Relaxed structures: P63/mmc Mg(10-10) on Pm-3n W(100)

5 cells of Mg(10-10) on 3 of W(100), with [0001] along [010]; the film is strained by −3.8% and −3.8% in the plane and +2.6% along its normal. The learned potential PET-MAD placed the film on the substrate, for up to three pairs of terminations. DFT then relaxed up to 6 Å on each side of the interface, with the rest of the substrate held and the rest of the film rigid, and the same atoms of each slab alone.

The interface (Mg50W60), relaxed in r2SCAN+rVV10:
110
Lattice="5.037 0 0 0 15.1111 0 0 0 38.4" pbc="T T F"
W 2.52 2.518 6.765
W 2.52 7.556 6.765
W 2.52 12.592 6.765
W 3.787 0.003 6.886
W 1.271 5.031 6.889
W 3.787 5.04 6.886
W 1.271 10.068 6.889
W 3.787 10.077 6.886
W 1.271 15.105 6.889
W 0 2.517 7.749
W 0 7.554 7.749
W 0 12.591 7.749
W 0.002 0 9.223
W 2.518 1.267 9.218
W 2.521 3.767 9.217
W 0.002 5.037 9.223
W 2.518 6.304 9.218
W 2.521 8.804 9.217
W 0.002 10.074 9.223
W 2.518 11.341 9.218
W 2.521 13.841 9.217
W 0.001 2.519 10.39
W 0.001 7.556 10.39
W 0.001 12.592 10.39
W 1.259 0 11.693
W 3.778 0 11.693
W 2.519 2.519 11.693
W 1.259 5.037 11.693
W 3.778 5.037 11.693
W 2.519 7.556 11.693
W 1.259 10.074 11.693
W 3.778 10.074 11.693
W 2.519 12.593 11.693
W 0 2.509 12.91
W 0 7.565 12.91
W 0 12.593 12.942
W 5.036 5.037 14.149
W 2.518 1.258 14.23
W 2.518 3.765 14.181
W 2.518 6.309 14.181
W 2.518 8.817 14.23
W 5.037 10.083 14.228
W 2.518 11.339 14.243
W 2.518 13.846 14.243
W 0 15.103 14.228
W 5.036 2.509 15.429
W 5.036 7.566 15.428
W 5.036 12.593 15.495
W 1.244 5.038 16.559
W 3.793 5.037 16.561
W 1.254 0.047 16.729
W 3.78 0.046 16.729
W 1.255 10.028 16.729
W 3.78 10.027 16.729
W 2.517 2.585 16.784
W 2.517 7.489 16.784
W 2.517 12.593 16.799
W 5.035 2.707 17.859
W 5.035 7.367 17.859
W 5.035 12.592 17.952
Mg 2.516 5.036 19.156
Mg 2.517 11.198 19.276
Mg 2.516 13.986 19.277
Mg 2.516 1.919 19.454
Mg 2.517 8.153 19.455
Mg 5.035 0.295 19.559
Mg 5.035 9.778 19.561
Mg 5.034 6.69 20.649
Mg 5.034 3.378 20.651
Mg 5.034 12.592 20.787
Mg 2.515 0.458 22.092
Mg 2.515 9.617 22.092
Mg 2.515 3.539 22.342
Mg 2.515 6.536 22.342
Mg 2.515 12.593 22.438
Mg 5.033 1.981 23.381
Mg 5.034 5.037 23.375
Mg 5.033 8.093 23.379
Mg 5.033 11.057 23.401
Mg 5.033 14.128 23.401
Mg 2.515 2.017 25.199
Mg 2.515 5.039 25.199
Mg 2.515 8.061 25.199
Mg 2.515 11.083 25.199
Mg 2.515 14.105 25.199
Mg 5.033 0.504 26.206
Mg 5.033 3.526 26.206
Mg 5.033 6.548 26.206
Mg 5.033 9.571 26.206
Mg 5.033 12.593 26.206
Mg 2.518 0.504 28.006
Mg 2.518 3.526 28.006
Mg 2.518 6.548 28.006
Mg 2.518 9.571 28.006
Mg 2.518 12.593 28.006
Mg 5.035 2.016 28.994
Mg 5.035 5.038 28.994
Mg 5.035 8.061 28.994
Mg 5.035 11.083 28.994
Mg 5.035 14.105 28.994
Mg 2.519 2.008 30.841
Mg 2.519 5.03 30.841
Mg 2.519 8.052 30.841
Mg 2.519 11.074 30.841
Mg 2.519 14.097 30.841
Mg 0 0.498 31.772
Mg 0 3.52 31.772
Mg 0 6.543 31.772
Mg 0 9.565 31.772
Mg 0 12.587 31.772

The strained slab of P63/mmc Mg(10-10) alone (Mg50), relaxed in r2SCAN+rVV10:
50
Lattice="5.037 0 0 0 15.1111 0 0 0 25.6" pbc="T T F"
Mg 2.513 2.012 6.574
Mg 2.513 5.034 6.574
Mg 2.513 8.056 6.574
Mg 2.513 11.079 6.574
Mg 2.513 14.101 6.574
Mg 5.031 0.5 7.541
Mg 5.031 3.522 7.541
Mg 5.031 6.545 7.541
Mg 5.031 9.567 7.541
Mg 5.031 12.589 7.541
Mg 2.512 0.502 9.422
Mg 2.512 3.525 9.422
Mg 2.512 6.547 9.422
Mg 2.512 9.569 9.422
Mg 2.512 12.591 9.422
Mg 5.03 2.013 10.441
Mg 5.03 5.035 10.441
Mg 5.03 8.057 10.441
Mg 5.03 11.079 10.441
Mg 5.03 14.102 10.441
Mg 2.512 2.014 12.296
Mg 2.512 5.036 12.296
Mg 2.512 8.058 12.296
Mg 2.512 11.081 12.296
Mg 2.512 14.103 12.296
Mg 5.03 0.502 13.303
Mg 5.03 3.524 13.303
Mg 5.03 6.546 13.303
Mg 5.03 9.568 13.303
Mg 5.03 12.59 13.303
Mg 2.514 0.501 15.103
Mg 2.514 3.524 15.103
Mg 2.514 6.546 15.103
Mg 2.514 9.568 15.103
Mg 2.514 12.59 15.103
Mg 5.032 2.014 16.091
Mg 5.032 5.036 16.091
Mg 5.032 8.058 16.091
Mg 5.032 11.08 16.091
Mg 5.032 14.103 16.091
Mg 2.515 2.005 17.938
Mg 2.515 5.027 17.938
Mg 2.515 8.05 17.938
Mg 2.515 11.072 17.938
Mg 2.515 14.094 17.938
Mg 5.034 0.496 18.869
Mg 5.034 3.518 18.869
Mg 5.034 6.54 18.869
Mg 5.034 9.562 18.869
Mg 5.034 12.585 18.869

The interface (Mg50W60), relaxed in r2SCAN+rVV10:
110
Lattice="5.037 0 0 0 15.1111 0 0 0 38.4" pbc="T T F"
W 5.032 2.516 6.658
W 5.032 7.553 6.658
W 5.032 12.59 6.658
W 0.002 0 7.621
W 0.002 5.037 7.621
W 0.002 10.074 7.621
W 2.521 1.248 7.861
W 2.522 3.786 7.862
W 2.521 6.285 7.861
W 2.522 8.823 7.862
W 2.521 11.322 7.861
W 2.522 13.86 7.862
W 0 2.517 9.037
W 0 7.554 9.037
W 0 12.591 9.037
W 1.252 0 10.287
W 2.519 2.519 10.309
W 1.252 5.037 10.287
W 3.79 5.035 10.287
W 2.519 7.556 10.309
W 1.252 10.074 10.287
W 3.79 10.072 10.287
W 2.519 12.593 10.309
W 3.79 15.109 10.287
W 0.001 2.517 11.574
W 0.001 7.554 11.574
W 0.001 12.591 11.574
W 0 0 12.813
W 2.519 1.259 12.813
W 2.519 3.778 12.813
W 0 5.037 12.813
W 2.519 6.296 12.813
W 2.519 8.815 12.813
W 0 10.074 12.813
W 2.519 11.333 12.813
W 2.519 13.852 12.813
W 0.018 2.516 14.149
W 5.02 7.554 14.149
W 0.005 12.593 14.152
W 1.268 -0.001 15.314
W 2.549 2.519 15.301
W 1.247 5.03 15.297
W 3.783 5.037 15.301
W 2.487 7.554 15.277
W 1.231 10.077 15.288
W 3.767 10.072 15.305
W 2.524 12.591 15.3
W 3.801 15.108 15.3
W 0.042 2.514 16.767
W 4.994 7.55 16.784
W 0.001 12.594 16.78
W 2.524 6.3 17.632
W 2.447 8.814 17.642
W 2.614 1.258 17.683
W 2.491 3.774 17.691
W 2.414 11.338 17.674
W 2.607 13.844 17.689
W 0.153 -0.001 17.839
W 0.02 5.037 17.847
W 4.967 10.048 17.837
Mg 4.182 2.765 19.655
Mg 4.11 12.115 19.706
Mg 1.071 7.416 19.795
Mg 3.733 8.871 20.121
Mg 3.724 5.86 20.17
Mg 3.868 14.99 20.191
Mg 1.387 10.402 20.421
Mg 1.471 13.434 20.387
Mg 1.496 1.389 20.459
Mg 1.377 4.421 20.491
Mg 4.202 1.401 22.601
Mg 4.184 4.318 22.599
Mg 4.308 7.395 22.605
Mg 4.192 10.463 22.565
Mg 4.206 13.404 22.585
Mg 1.74 5.896 23.374
Mg 1.742 8.903 23.352
Mg 1.688 11.925 23.441
Mg 1.703 14.948 23.381
Mg 1.682 2.865 23.469
Mg 4.224 2.862 25.329
Mg 4.224 5.884 25.329
Mg 4.224 8.906 25.329
Mg 4.224 11.928 25.329
Mg 4.224 14.951 25.329
Mg 1.706 1.349 26.336
Mg 1.706 4.371 26.336
Mg 1.706 7.394 26.336
Mg 1.706 10.416 26.336
Mg 1.706 13.438 26.336
Mg 4.227 1.349 28.136
Mg 4.227 4.371 28.136
Mg 4.227 7.394 28.136
Mg 4.227 10.416 28.136
Mg 4.227 13.438 28.136
Mg 1.707 2.861 29.124
Mg 1.707 5.884 29.124
Mg 1.707 8.906 29.124
Mg 1.707 11.928 29.124
Mg 1.707 14.95 29.124
Mg 4.228 2.853 30.971
Mg 4.228 5.875 30.971
Mg 4.228 8.897 30.971
Mg 4.228 11.92 30.971
Mg 4.228 14.942 30.971
Mg 1.71 1.343 31.902
Mg 1.71 4.366 31.902
Mg 1.71 7.388 31.902
Mg 1.71 10.41 31.902
Mg 1.71 13.432 31.902
